Relaxed surfaces of Na2SbBiO6 (Pnn2)

Miller indices refer to the conventional cell with roughly a = 5.4 Å, b = 5.5 Å, c = 8.8 Å. A slab's termination, or an adsorbate's site, needn't be the most stable one. Unless it was free, the lattice is the bulk crystal's, which may come from another functional.

A (010) slab with H added as an adsorbate (4 Bi, 1 H, 8 Na, 24 O and 4 Sb atoms, net moment 1 μB), relaxed in r2SCAN with the first 13 atoms held:
41
Lattice="5.4804 0 0 0 8.7018 0 0 0 25.6927" pbc="T T F"
O 0.99 0.662 6.526
O 0.602 6.301 6.628
O 3.679 7.882 6.599
Na 2.72 5.867 7.211
Na 0.153 2.798 7.396
Sb 5.441 7.778 7.545
Bi 2.653 0.622 7.72
O 4.573 0.797 8.398
O 2.02 2.367 8.72
O 1.501 8.106 8.853
O 4.451 3.733 9.079
O 4.604 6.74 9.078
O 1.876 5.104 9.216
Na 0.083 1.596 10.172
Sb 2.787 3.56 10.156
Bi 0.029 5.249 10.232
Na 2.696 7.008 10.374
O 1.067 3.57 11.134
O 3.525 2.094 11.298
O 3.744 4.892 11.324
O 0.823 6.445 11.822
O 0.927 0.556 11.892
O 3.799 7.921 12.027
Bi 2.749 0.883 12.856
Na 5.408 2.891 12.922
Sb 0.036 7.843 13.029
Na 2.888 5.81 13.197
O 4.533 0.757 13.962
O 2.043 2.486 14.029
O 1.68 8.215 14.135
O 4.873 6.646 14.4
O 4.55 3.75 14.79
O 2.182 5.147 15.222
Na 0.349 1.4 15.622
Na 3.248 7.704 15.609
Sb 2.845 3.325 15.671
Bi 0.182 5.089 16.026
O 3.444 1.425 16.205
O 1.164 3.178 16.637
O 3.755 3.992 17.37
H 4.128 3.249 17.861

A (010) slab with H added as an adsorbate (4 Bi, 1 H, 8 Na, 24 O and 4 Sb atoms, net moment 1 μB), relaxed in r2SCAN with the first 13 atoms held:
41
Lattice="5.4804 0 0 0 8.7018 0 0 0 25.6927" pbc="T T F"
O 0.99 0.662 6.526
O 0.602 6.301 6.628
O 3.679 7.882 6.599
Na 2.72 5.867 7.211
Na 0.153 2.798 7.396
Sb 5.441 7.778 7.545
Bi 2.653 0.622 7.72
O 4.573 0.797 8.398
O 2.02 2.367 8.72
O 1.501 8.106 8.853
O 4.451 3.733 9.079
O 4.604 6.74 9.078
O 1.876 5.104 9.216
Na 0.108 1.6 10.149
Sb 2.791 3.559 10.154
Bi 0.024 5.239 10.237
Na 2.678 6.994 10.384
O 1.073 3.554 11.131
O 3.565 2.084 11.251
O 3.731 4.895 11.328
O 1.045 0.464 11.759
O 0.828 6.356 11.9
O 3.861 7.861 11.997
Bi 2.82 0.845 12.78
Na 5.467 2.841 12.928
Sb 0.097 7.869 12.985
Na 2.924 5.803 13.312
O 4.665 0.791 13.827
O 2.091 2.394 13.991
O 1.745 8.182 14.052
O 4.296 3.928 14.524
O 4.825 6.746 14.455
Sb 2.973 3.022 15.689
Na 3.2 7.996 15.713
Na 0.282 1.291 15.763
O 1.982 6.031 15.823
Bi 5.401 5.156 15.904
O 1.142 3.38 16.235
O 3.493 1.401 16.428
H 2.461 5.478 16.486
O 3.688 4.344 17.043

A (010) slab with H added as an adsorbate (4 Bi, 1 H, 8 Na, 24 O and 4 Sb atoms, net moment 1 μB), relaxed in r2SCAN with the first 13 atoms held:
41
Lattice="5.4804 0 0 0 8.7018 0 0 0 25.6927" pbc="T T F"
O 0.99 0.662 6.526
O 0.602 6.301 6.628
O 3.679 7.882 6.599
Na 2.72 5.867 7.211
Na 0.153 2.798 7.396
Sb 5.441 7.778 7.545
Bi 2.653 0.622 7.72
O 4.573 0.797 8.398
O 2.02 2.367 8.72
O 1.501 8.106 8.853
O 4.451 3.733 9.079
O 4.604 6.74 9.078
O 1.876 5.104 9.216
Na 0.106 1.571 10.235
Sb 2.786 3.546 10.153
Bi 0.02 5.226 10.219
Na 2.673 7.011 10.385
O 1.066 3.541 11.132
O 3.528 2.016 11.166
O 3.741 4.862 11.347
O 1.132 0.322 11.738
O 0.798 6.263 11.962
O 3.952 7.862 11.973
Bi 2.89 0.817 12.735
Sb 0.163 7.866 13.025
Na 2.953 5.97 13.198
Na 0.441 3.937 13.256
O 4.661 0.727 13.94
O 2.057 2.321 13.866
O 1.84 8.081 14.076
O 4.843 6.731 14.439
H 2.498 2.204 14.773
O 1.935 4.925 14.893
O 4.725 3.991 15.338
Na 0.298 1.971 15.586
Na 3.374 8.18 15.721
Bi 0.249 5.657 16.144
O 2.848 2.184 16.296
Sb 2.97 4.081 16.309
O 3.78 5.658 17.152
O 1.354 4.296 17.435

A (010) slab with H added as an adsorbate (4 Bi, 1 H, 8 Na, 24 O and 4 Sb atoms, net moment 1 μB), relaxed in r2SCAN with the first 13 atoms held:
41
Lattice="5.4804 0 0 0 8.7018 0 0 0 25.6927" pbc="T T F"
O 0.99 0.662 6.526
O 0.602 6.301 6.628
O 3.679 7.882 6.599
Na 2.72 5.867 7.211
Na 0.153 2.798 7.396
Sb 5.441 7.778 7.545
Bi 2.653 0.622 7.72
O 4.573 0.797 8.398
O 2.02 2.367 8.72
O 1.501 8.106 8.853
O 4.451 3.733 9.079
O 4.604 6.74 9.078
O 1.876 5.104 9.216
Na 0.073 1.584 10.193
Sb 2.792 3.557 10.17
Bi 0.03 5.248 10.221
Na 2.708 7.029 10.34
O 1.07 3.584 11.144
O 3.741 4.917 11.3
O 3.518 2.128 11.373
O 0.802 6.492 11.779
O 0.976 0.607 11.936
O 3.823 7.958 11.99
Bi 2.782 0.859 12.94
Na 0.018 2.817 12.929
Na 2.812 5.967 12.988
Sb 0.041 7.874 13.015
O 4.598 0.733 13.977
O 1.715 8.036 14.083
O 1.981 2.262 14.284
O 4.714 6.645 14.337
O 4.448 3.687 14.677
O 1.812 5.006 14.662
Sb 2.731 3.527 15.64
Na 2.88 7.032 15.688
Na 0.075 1.653 15.767
Bi 5.471 5.137 15.785
O 3.464 1.995 16.731
O 1.093 3.467 16.719
O 3.536 4.988 16.811
H 3.333 2.246 17.651

A (010) slab (4 Bi, 8 Na, 24 O and 4 Sb atoms), relaxed in r2SCAN with the first 13 atoms held:
40
Lattice="5.4804 0 0 0 8.7018 0 0 0 25.6927" pbc="T T F"
O 0.99 0.662 6.526
O 0.602 6.301 6.628
O 3.679 7.882 6.599
Na 2.72 5.867 7.211
Na 0.153 2.798 7.396
Sb 5.441 7.778 7.545
Bi 2.653 0.622 7.72
O 4.573 0.797 8.398
O 2.02 2.367 8.72
O 1.501 8.106 8.853
O 4.451 3.733 9.079
O 4.604 6.74 9.078
O 1.876 5.104 9.216
Na 0.098 1.574 10.165
Sb 2.794 3.552 10.169
Bi 0.03 5.245 10.224
Na 2.705 7.041 10.365
O 1.069 3.579 11.136
O 3.521 2.097 11.34
O 3.736 4.919 11.293
O 0.782 6.452 11.844
O 0.99 0.575 11.902
O 3.81 7.933 12.05
Na 5.448 2.688 12.826
Bi 2.771 0.893 12.965
Na 2.836 5.925 13.024
Sb 0.053 7.901 13.02
O 4.611 0.745 13.982
O 1.868 2.385 14.12
O 1.714 8.077 14.104
O 4.248 3.748 14.344
O 4.761 6.71 14.461
O 1.836 5.143 14.79
Bi 5.397 4.973 15.474
Sb 2.704 3.426 15.65
Na 2.907 7.161 15.792
Na 5.46 1.518 15.98
O 3.346 1.955 16.574
O 0.942 3.532 16.597
O 3.734 5.02 16.664
